Relaxed crystal structures

KSi2P3 (C2/c), relaxed in r2SCAN:
{"group": "C2/c", "cell": {"a": 10.172, "b": 10.171, "c": 21.118, "beta": 96.92}, "sites": [["K", "8f", 0.9209, 0.1878, 0.4323], ["K", "8f", 0.6703, 0.9372, 0.4322], ["Si", "4e", 0, 0.0605, 0.25], ["Si", "4e", 0, 0.5645, 0.25], ["Si", "8f", 0.248, 0.8124, 0.25], ["Si", "8f", 0.031, 0.8124, 0.3739], ["Si", "8f", 0.2809, 0.0624, 0.3735], ["P", "8f", 0.8845, 0.9445, 0.3162], ["P", "8f", 0.1486, 0.6804, 0.3162], ["P", "8f", 0.1346, 0.1941, 0.315], ["P", "8f", 0.3979, 0.9307, 0.315], ["P", "8f", 0.1719, 0.9377, 0.4363], ["P", "8f", 0.9214, 0.6871, 0.4362]]}

KP3 (R3), relaxed in r2SCAN:
{"group": "R3", "cell": {"a": 12.419, "c": 15.281}, "sites": [["K", "9b", 0.3504, 0.243, 0.573], ["K", "9b", 0.1329, 0.4393, 0.4459], ["P", "3a", 0, 0, 0.1702], ["P", "3a", 0, 0, 0.9252], ["P", "9b", 0.0895, 0.1905, -0.0121], ["P", "9b", 0.2569, 0.2149, 0.0493], ["P", "9b", 0.9682, 0.1438, 1.1045], ["P", "3a", 0, 0, 0.616], ["P", "9b", 0.0519, 0.1772, 0.5514], ["P", "9b", 0.031, 0.1182, 0.4184]]}

KP3 (P1), no spin, relaxed in r2SCAN:
{"group": "P1", "cell": {"a": 8.36, "b": 10.172, "c": 8.184, "alpha": 89.9, "beta": 91, "gamma": 90.74}, "sites": [["K", "1a", 0.923, 0.466, 0.33], ["K", "1a", 0.2448, 0.7859, 0.4837], ["K", "1a", 0.4958, 0.2867, 0.9611], ["K", "1a", 0.5867, 0.7234, 0.0133], ["K", "1a", -0.0015, 0.4606, 0.8175], ["K", "1a", 0.6676, 0.0298, 0.4706], ["P", "1a", 0.1133, 0.1948, 0.0429], ["P", "1a", 1.0525, 0.7997, 0.8511], ["P", "1a", -0.1007, -0.0241, 0.8038], ["P", "1a", 0.7953, 1.0147, 0.0507], ["P", "1a", 0.2783, 0.8968, -0.0685], ["P", "1a", 0.3106, 0.0429, 0.7431], ["P", "1a", 0.8669, 0.2127, 0.113], ["P", "1a", -0.0245, 0.7192, 0.0823], ["P", "1a", 1.0846, 0.1391, 0.7816], ["P", "1a", 0.9637, -0.0961, 0.2105], ["P", "1a", 0.1988, 0.0051, 0.154], ["P", "1a", 0.6253, 0.5592, 0.6734], ["P", "1a", 0.6227, 0.6632, 0.4382], ["P", "1a", 0.3696, 0.5407, 0.724], ["P", "1a", 0.6811, 0.3578, 0.6054], ["P", "1a", 0.4633, 0.5317, 0.3091], ["P", "1a", 0.2934, 0.448, 0.5024], ["P", "1a", 0.5031, 0.329, 0.4182]]}

KP3 (P1), relaxed in r2SCAN:
{"group": "P1", "cell": {"a": 8.367, "b": 10.169, "c": 8.177, "alpha": 89.89, "beta": 91.01, "gamma": 90.71}, "sites": [["K", "1a", 0.923, 0.466, 0.33], ["K", "1a", 0.2448, 0.7856, 0.483], ["K", "1a", 0.4961, 0.2865, 0.9609], ["K", "1a", 0.5876, 0.7239, 0.0124], ["K", "1a", -0.0011, 0.4606, 0.8172], ["K", "1a", 0.6667, 0.0294, 0.4703], ["P", "1a", 0.1139, 0.195, 0.0417], ["P", "1a", 0.0529, 0.7996, 0.8509], ["P", "1a", -0.1, -0.0242, 0.8028], ["P", "1a", 0.7959, 0.0152, 0.0499], ["P", "1a", 0.2785, 0.8965, -0.0687], ["P", "1a", 0.3111, 0.0424, 0.7425], ["P", "1a", 0.8677, 0.2132, 0.1118], ["P", "1a", -0.0241, 0.7194, 0.0824], ["P", "1a", 0.0853, 0.1389, 0.7803], ["P", "1a", 0.9639, -0.0957, 0.2102], ["P", "1a", 0.199, 0.0053, 0.1535], ["P", "1a", 0.6255, 0.5586, 0.6734], ["P", "1a", 0.6232, 0.6633, 0.4383], ["P", "1a", 0.37, 0.5404, 0.7235], ["P", "1a", 0.6812, 0.3573, 0.6048], ["P", "1a", 0.464, 0.5322, 0.3084], ["P", "1a", 0.294, 0.4483, 0.5013], ["P", "1a", 0.5035, 0.3292, 0.417]]}

KNaP6 (P1), relaxed in r2SCAN:
{"group": "P1", "cell": {"a": 7.932, "b": 9.923, "c": 8.057, "alpha": 91.84, "beta": 93.16, "gamma": 91.99}, "sites": [["Na", "1a", 0.923, 0.466, 0.33], ["K", "1a", 0.245, 0.7543, 0.4839], ["K", "1a", 0.5559, 0.2762, 0.9428], ["Na", "1a", 0.6153, 0.6981, 0.0014], ["Na", "1a", 0.0409, 0.3953, 0.7936], ["K", "1a", 0.667, 0.0058, 0.4745], ["P", "1a", 0.1893, 0.1819, 0.0462], ["P", "1a", 0.0662, 0.7681, 0.8798], ["P", "1a", -0.073, -0.0455, 0.8137], ["P", "1a", 0.8281, 0.0263, 0.0583], ["P", "1a", 0.3177, 0.8589, -0.0396], ["P", "1a", 0.3652, -0.0076, 0.76], ["P", "1a", 0.9378, 0.2287, 0.1064], ["P", "1a", -0.0303, 0.7134, 0.1164], ["P", "1a", 0.1406, 0.1061, 0.7865], ["P", "1a", 0.9903, -0.0858, 0.2324], ["P", "1a", 0.252, -0.0081, 0.1778], ["P", "1a", 0.6351, 0.5419, 0.6838], ["P", "1a", 0.6618, 0.6626, 0.4636], ["P", "1a", 0.3638, 0.4961, 0.6837], ["P", "1a", 0.7266, 0.3488, 0.5927], ["P", "1a", 0.5162, 0.5326, 0.2889], ["P", "1a", 0.3217, 0.4177, 0.4352], ["P", "1a", 0.5634, 0.3184, 0.3733]]}

K4MgP14 (P1), relaxed in r2SCAN:
{"group": "P1", "cell": {"a": 8.447, "b": 8.693, "c": 7.619, "alpha": 102.32, "beta": 103.07, "gamma": 82.8}, "sites": [["Mg", "1a", -0.0341, 0.0252, 0.0111], ["K", "1a", 0.2705, 0.4215, 0.691], ["K", "1a", 0.4523, 0.7231, 0.1052], ["K", "1a", 0.7571, 0.2344, 0.4759], ["K", "1a", 0.2463, 0.8797, 0.566], ["P", "1a", 0.1033, 0.1762, 0.3302], ["P", "1a", 0.2665, 0.1674, 0.952], ["P", "1a", 0.4037, 0.3342, 0.1934], ["P", "1a", 0.3269, 0.1047, 0.235], ["P", "1a", 1.009, 0.3834, 0.1989], ["P", "1a", 0.0198, 0.2724, -0.088], ["P", "1a", 0.2255, 0.5142, 0.2781], ["P", "1a", 0.8113, 0.7053, 0.9586], ["P", "1a", 0.6447, -0.0174, 0.7125], ["P", "1a", 0.6395, 0.5817, 0.7297], ["P", "1a", 0.6838, 0.9429, 0.9911], ["P", "1a", 0.0084, 0.7428, 0.8274], ["P", "1a", 0.8592, 0.8434, 0.6009], ["P", "1a", 0.6225, 0.7355, 0.5404]]}

K4CaP14 (P1), relaxed in r2SCAN:
{"group": "P1", "cell": {"a": 8.254, "b": 9.242, "c": 7.676, "alpha": 97.83, "beta": 101.91, "gamma": 82.69}, "sites": [["Ca", "1a", -0.0342, 0.0225, 0.0179], ["K", "1a", 0.2617, 0.4335, 0.6917], ["K", "1a", 0.433, 0.7219, 0.1062], ["K", "1a", 0.7598, 0.276, 0.5133], ["K", "1a", 0.2829, 0.9034, 0.6051], ["P", "1a", 0.1006, 0.1875, 0.3489], ["P", "1a", 0.2497, 0.1686, 0.949], ["P", "1a", 0.4208, 0.2904, 0.177], ["P", "1a", 0.3106, 0.0922, 0.2343], ["P", "1a", 1.0256, 0.3881, 0.2114], ["P", "1a", 0.0152, 0.2992, -0.0721], ["P", "1a", 0.2665, 0.4753, 0.2685], ["P", "1a", 0.7843, 0.702, 0.9428], ["P", "1a", 0.6652, -0.0212, 0.6916], ["P", "1a", 0.6271, 0.6061, 0.7018], ["P", "1a", 0.6518, 0.9248, 0.9525], ["P", "1a", 0.0119, 0.7273, 0.8445], ["P", "1a", 0.8965, 0.8407, 0.6165], ["P", "1a", 0.6491, 0.7547, 0.5197]]}

K3NaZnP14 (P1), relaxed in r2SCAN:
{"group": "P1", "cell": {"a": 8.698, "b": 8.48, "c": 7.215, "alpha": 102.26, "beta": 100.67, "gamma": 85.4}, "sites": [["Zn", "1a", -0.0388, 0.0231, 0.0323], ["K", "1a", 0.2586, 0.4436, 0.7167], ["Na", "1a", 0.4851, 0.7491, 0.1424], ["K", "1a", 0.7603, 0.2494, 0.4759], ["K", "1a", 0.2199, 0.8634, 0.5394], ["P", "1a", 0.1114, 0.1686, 0.3359], ["P", "1a", 0.271, 0.1423, 0.9305], ["P", "1a", 0.413, 0.3157, 0.1707], ["P", "1a", 0.326, 0.09, 0.2293], ["P", "1a", 0.0353, 0.3787, 0.1999], ["P", "1a", 0.0332, 0.2436, -0.0965], ["P", "1a", 0.2511, 0.5075, 0.2614], ["P", "1a", 0.7955, 0.7099, 0.9813], ["P", "1a", 0.6395, -0.0065, 0.7293], ["P", "1a", 0.6187, 0.5851, 0.7584], ["P", "1a", 0.6942, 0.9585, 1.0248], ["P", "1a", -0.0184, 0.7537, 0.8297], ["P", "1a", 0.8356, 0.848, 0.5947], ["P", "1a", 0.6036, 0.7416, 0.5556]]}

K4BeP14 (P1), relaxed in LAK:
{"group": "P1", "cell": {"a": 8.4, "b": 8.499, "c": 7.564, "alpha": 103.44, "beta": 103, "gamma": 85.23}, "sites": [["Be", "1a", -0.0331, 0.0246, 0.0171], ["K", "1a", 0.2456, 0.4288, 0.6911], ["K", "1a", 0.4712, 0.7283, 0.1171], ["K", "1a", 0.756, 0.2304, 0.4672], ["K", "1a", 0.244, 0.8798, 0.5547], ["P", "1a", 0.0998, 0.1486, 0.3057], ["P", "1a", 0.2753, 0.1623, 0.9492], ["P", "1a", 0.4025, 0.3439, 0.1957], ["P", "1a", 0.335, 0.1042, 0.2312], ["P", "1a", 1.0082, 0.3654, 0.1932], ["P", "1a", 0.0186, 0.2337, -0.0908], ["P", "1a", 0.2184, 0.5167, 0.2791], ["P", "1a", 0.8221, 0.7174, 0.9751], ["P", "1a", 0.6506, -0.0179, 0.714], ["P", "1a", 0.6481, 0.5743, 0.7508], ["P", "1a", 0.7131, 0.964, 0.0037], ["P", "1a", 0.0149, 0.7758, 0.8492], ["P", "1a", 0.8607, 0.8444, 0.6024], ["P", "1a", 0.6259, 0.7248, 0.5544]]}

K3NaMgP14 (P1), no spin, relaxed in r2SCAN:
{"group": "P1", "cell": {"a": 8.51, "b": 8.721, "c": 7.401, "alpha": 102.73, "beta": 101.26, "gamma": 82.97}, "sites": [["Mg", "1a", -0.0445, 0.0311, 0.007], ["Na", "1a", 0.1355, 0.4388, 0.6536], ["K", "1a", 0.4403, 0.7006, 0.0827], ["K", "1a", 0.7328, 0.2165, 0.4601], ["K", "1a", 0.2605, 0.883, 0.5713], ["P", "1a", 0.0876, 0.1762, 0.3334], ["P", "1a", 0.2665, 0.1789, 0.9525], ["P", "1a", 0.3928, 0.3365, 0.2085], ["P", "1a", 0.3127, 0.1049, 0.235], ["P", "1a", 1.0014, 0.3868, 0.2082], ["P", "1a", 0.0207, 0.2789, -0.087], ["P", "1a", 0.2158, 0.5154, 0.3046], ["P", "1a", 0.8143, 0.7034, 0.9586], ["P", "1a", 0.6483, -0.0268, 0.7059], ["P", "1a", 0.6555, 0.5732, 0.7237], ["P", "1a", 0.6807, 0.9372, 0.9918], ["P", "1a", 0.0106, 0.7497, 0.8253], ["P", "1a", 0.8663, 0.841, 0.5889], ["P", "1a", 0.637, 0.7254, 0.5292]]}

K4MgP14 (P1), no spin, relaxed in r2SCAN:
{"group": "P1", "cell": {"a": 7.072, "b": 6.914, "c": 10.723, "alpha": 88.07, "beta": 91.79, "gamma": 89.27}, "sites": [["Mg", "1a", -0.0116, 0.0097, -0.0011], ["K", "1a", -0.0066, 0.5709, 0.263], ["K", "1a", 0.5387, -0.0663, 0.8007], ["K", "1a", 0.976, 0.047, 0.4995], ["K", "1a", 0.5217, 0.4472, 0.5366], ["P", "1a", 0.344, 0.0498, 0.0583], ["P", "1a", 0.77, 0.9807, 0.1891], ["P", "1a", 0.4071, 0.7855, 0.3335], ["P", "1a", 0.5152, 0.8127, 0.1464], ["P", "1a", 0.3551, 0.2612, 0.199], ["P", "1a", 0.6513, 0.2247, 0.2784], ["P", "1a", 0.4061, 0.0815, 0.3793], ["P", "1a", -0.0329, 0.6303, 0.961], ["P", "1a", 0.9163, 0.2278, 0.7938], ["P", "1a", 0.8693, 0.6563, 0.6485], ["P", "1a", 0.7785, 0.5097, 0.819], ["P", "1a", 0.2353, 0.588, 0.8778], ["P", "1a", 0.2049, 0.3194, 0.7689], ["P", "1a", 0.1667, 0.6137, 0.6704]]}

KP3 (P1), relaxed in LAK:
{"group": "P1", "cell": {"a": 7.276, "b": 7.592, "c": 12.495, "alpha": 93.87, "beta": 85.42, "gamma": 84.03}, "sites": [["K", "1a", 0.5, 0.5, 0.045], ["K", "1a", 0.0349, 0.0967, 0.4847], ["K", "1a", -0.062, 0.5528, 0.3101], ["K", "1a", 0.5058, 0.0589, 0.2381], ["K", "1a", -0.2009, 0.5794, 0.7401], ["K", "1a", 0.4758, 0.11, 0.689], ["P", "1a", 0.1995, 0.1908, -0.0075], ["P", "1a", 0.8858, 0.8219, -0.0242], ["P", "1a", -0.006, 0.0187, 0.2218], ["P", "1a", 0.3567, 0.7724, 0.8629], ["P", "1a", 0.7815, 0.2247, 0.8641], ["P", "1a", 0.9468, 0.2229, 0.1102], ["P", "1a", 0.0883, 0.8028, 0.101], ["P", "1a", 0.3243, 0.916, 0.0194], ["P", "1a", 0.7481, 0.0999, 0.0125], ["P", "1a", 0.0751, 0.1426, 0.8338], ["P", "1a", 1.0756, 0.8518, 0.8259], ["P", "1a", 0.4446, 0.7265, 0.3747], ["P", "1a", 0.6611, 0.3907, 0.5134], ["P", "1a", 0.3087, 0.7462, 0.5455], ["P", "1a", 0.6191, 0.6753, 0.5151], ["P", "1a", 0.401, 0.4728, 0.3061], ["P", "1a", 0.3979, 0.3341, 0.4545], ["P", "1a", 0.1929, 0.5018, 0.562]]}

K3LiMgP14 (P1), relaxed in LAK:
{"group": "P1", "cell": {"a": 8.816, "b": 8.46, "c": 7.173, "alpha": 102.6, "beta": 97.81, "gamma": 84.64}, "sites": [["Mg", "1a", -0.0459, 0.036, -0.0015], ["Li", "1a", 0.0939, 0.4506, 0.6449], ["K", "1a", 0.4382, 0.6912, 0.0805], ["K", "1a", 0.724, 0.216, 0.4352], ["K", "1a", 0.2706, 0.8895, 0.5819], ["P", "1a", 0.0754, 0.1724, 0.3362], ["P", "1a", 0.2801, 0.1873, 0.9609], ["P", "1a", 0.3901, 0.3356, 0.2342], ["P", "1a", 0.2968, 0.0983, 0.238], ["P", "1a", 0.0142, 0.3945, 0.2213], ["P", "1a", 0.0484, 0.2914, -0.0818], ["P", "1a", 0.2207, 0.52, 0.3387], ["P", "1a", 0.8108, 0.7027, 0.9552], ["P", "1a", 0.6514, -0.0267, 0.7003], ["P", "1a", 0.6582, 0.5638, 0.7283], ["P", "1a", 0.6866, 0.9429, 0.9955], ["P", "1a", -0.005, 0.7479, 0.797], ["P", "1a", 0.856, 0.8383, 0.5618], ["P", "1a", 0.637, 0.7182, 0.5248]]}

K4MgP14 (C2/c), no spin, relaxed in r2SCAN:
{"group": "C2/c", "cell": {"a": 10.015, "b": 9.992, "c": 21.473, "beta": 75.1}, "sites": [["Mg", "4e", 0, 0.8491, 0.25], ["K", "8f", 0.266, 0.0239, 0.4705], ["K", "8f", 0.0376, 0.2331, 0.3549], ["P", "8f", 0.1623, 0.9165, 0.3249], ["P", "8f", 0.8684, 0.7387, 0.3552], ["P", "8f", 1.0364, 0.771, 0.4732], ["P", "8f", 0.9714, 0.8886, 0.4009], ["P", "8f", 0.2287, 0.7099, 0.3129], ["P", "8f", 0.0304, 0.5884, 0.3322], ["P", "8f", 0.1419, 0.6171, 0.4104]]}

K4MgP14 (C2/c), relaxed in r2SCAN:
{"group": "C2/c", "cell": {"a": 9.71, "b": 10.244, "c": 21.597, "beta": 75.6}, "sites": [["Mg", "4e", 0, 0.8061, 0.25], ["K", "8f", 0.2366, 0.0014, 0.4724], ["K", "8f", 0.0793, 0.2678, 0.3517], ["P", "8f", 0.0655, 0.9373, 0.3412], ["P", "8f", 0.9152, 0.6411, 0.3432], ["P", "8f", 0.0135, 0.7494, 0.4756], ["P", "8f", 0.9057, 0.8131, 0.4039], ["P", "8f", 0.2429, 0.8025, 0.3216], ["P", "8f", 0.1411, 0.6009, 0.3248], ["P", "8f", 0.2021, 0.6764, 0.4112]]}

K4MgP14 (P2/c), relaxed in LAK:
{"group": "P2/c", "cell": {"a": 10.175, "b": 10.595, "c": 20.741, "beta": 105.47}, "sites": [["K", "4g", 0.0677, 0.2331, 0.1567], ["K", "4g", 0.2287, 0.0767, 0.0014], ["K", "4g", 0.2642, 0.4506, 0.4809], ["K", "4g", 0.4243, 0.2264, 0.8476], ["Mg", "2e", 0, 0.669, 0.25], ["Mg", "2f", 0.5, 0.3417, 0.25], ["P", "4g", 0.0473, 0.2641, 0.52], ["P", "4g", 0.0492, 0.3475, 0.9087], ["P", "4g", 0.0904, 0.1852, 0.8521], ["P", "4g", 0.1193, 0.4343, 0.667], ["P", "4g", 0.1115, 0.1011, 0.6737], ["P", "4g", 0.2016, 0.1617, 0.5912], ["P", "4g", 0.2537, 0.2722, 0.6866], ["P", "4g", 0.2701, 0.2503, 0.3277], ["P", "4g", 0.3563, 0.1441, 0.4242], ["P", "4g", 0.3814, 0.2007, 0.1503], ["P", "4g", 0.3836, 0.4265, 0.3393], ["P", "4g", 0.4261, 0.3581, 0.0918], ["P", "4g", 0.4292, 0.0969, 0.3344], ["P", "4g", 0.492, 0.2626, 0.0132]]}

K4MgP14 (P-1), relaxed in LAK:
{"group": "P-1", "cell": {"a": 10.189, "b": 10.62, "c": 10.252, "alpha": 91.13, "beta": 76.79, "gamma": 91.68}, "sites": [["Mg", "2i", 0.7381, 0.6624, 0.4981], ["K", "2i", 0.5913, 0.2252, 0.6893], ["K", "2i", 0.2663, 0.0802, 0.9977], ["K", "2i", 0.7872, 0.451, 0.9562], ["K", "2i", 0.0741, 0.7675, 0.6897], ["P", "2i", 0.4773, 0.7307, 0.965], ["P", "2i", 0.6367, 0.6445, 0.8158], ["P", "2i", 0.7416, 0.8054, 0.704], ["P", "2i", 0.534, 0.564, 0.6664], ["P", "2i", 0.5687, 0.8963, 0.6608], ["P", "2i", 0.3966, 0.8386, 0.8289], ["P", "2i", 0.4278, 0.7307, 0.635], ["P", "2i", 0.9465, 0.249, 0.6497], ["P", "2i", 0.927, 0.1434, 0.8425], ["P", "2i", 0.2675, 0.1966, 0.7016], ["P", "2i", 0.054, 0.4236, 0.6774], ["P", "2i", 0.168, 0.3546, 0.8188], ["P", "2i", 0.0917, 0.0945, 0.6654], ["P", "2i", 0.0162, 0.2611, 0.9723]]}

K4MgP14 (P-1), relaxed in r2SCAN:
{"group": "P-1", "cell": {"a": 9.936, "b": 10.279, "c": 10.444, "alpha": 92.49, "beta": 78.94, "gamma": 86}, "sites": [["Mg", "2i", 0.7401, 0.6774, 0.4881], ["K", "2i", 0.6275, 0.1959, 0.6614], ["K", "2i", 0.2814, 0.0494, 0.9921], ["K", "2i", 0.7488, 0.4551, 0.9532], ["K", "2i", 0.036, 0.7544, 0.7119], ["P", "2i", 0.4799, 0.7505, 0.9449], ["P", "2i", 0.6712, 0.7028, 0.805], ["P", "2i", 0.6832, 0.8635, 0.6752], ["P", "2i", 0.6213, 0.5455, 0.6768], ["P", "2i", 0.4795, 0.8592, 0.6286], ["P", "2i", 0.3517, 0.7804, 0.8032], ["P", "2i", 0.4371, 0.6421, 0.6302], ["P", "2i", 0.9669, 0.2291, 0.6357], ["P", "2i", 0.9543, 0.1258, 0.8256], ["P", "2i", 0.293, 0.1953, 0.7143], ["P", "2i", 0.0394, 0.4171, 0.6776], ["P", "2i", 0.1614, 0.3581, 0.8232], ["P", "2i", 0.1362, 0.0785, 0.6611], ["P", "2i", 0.0162, 0.2601, 0.9614]]}
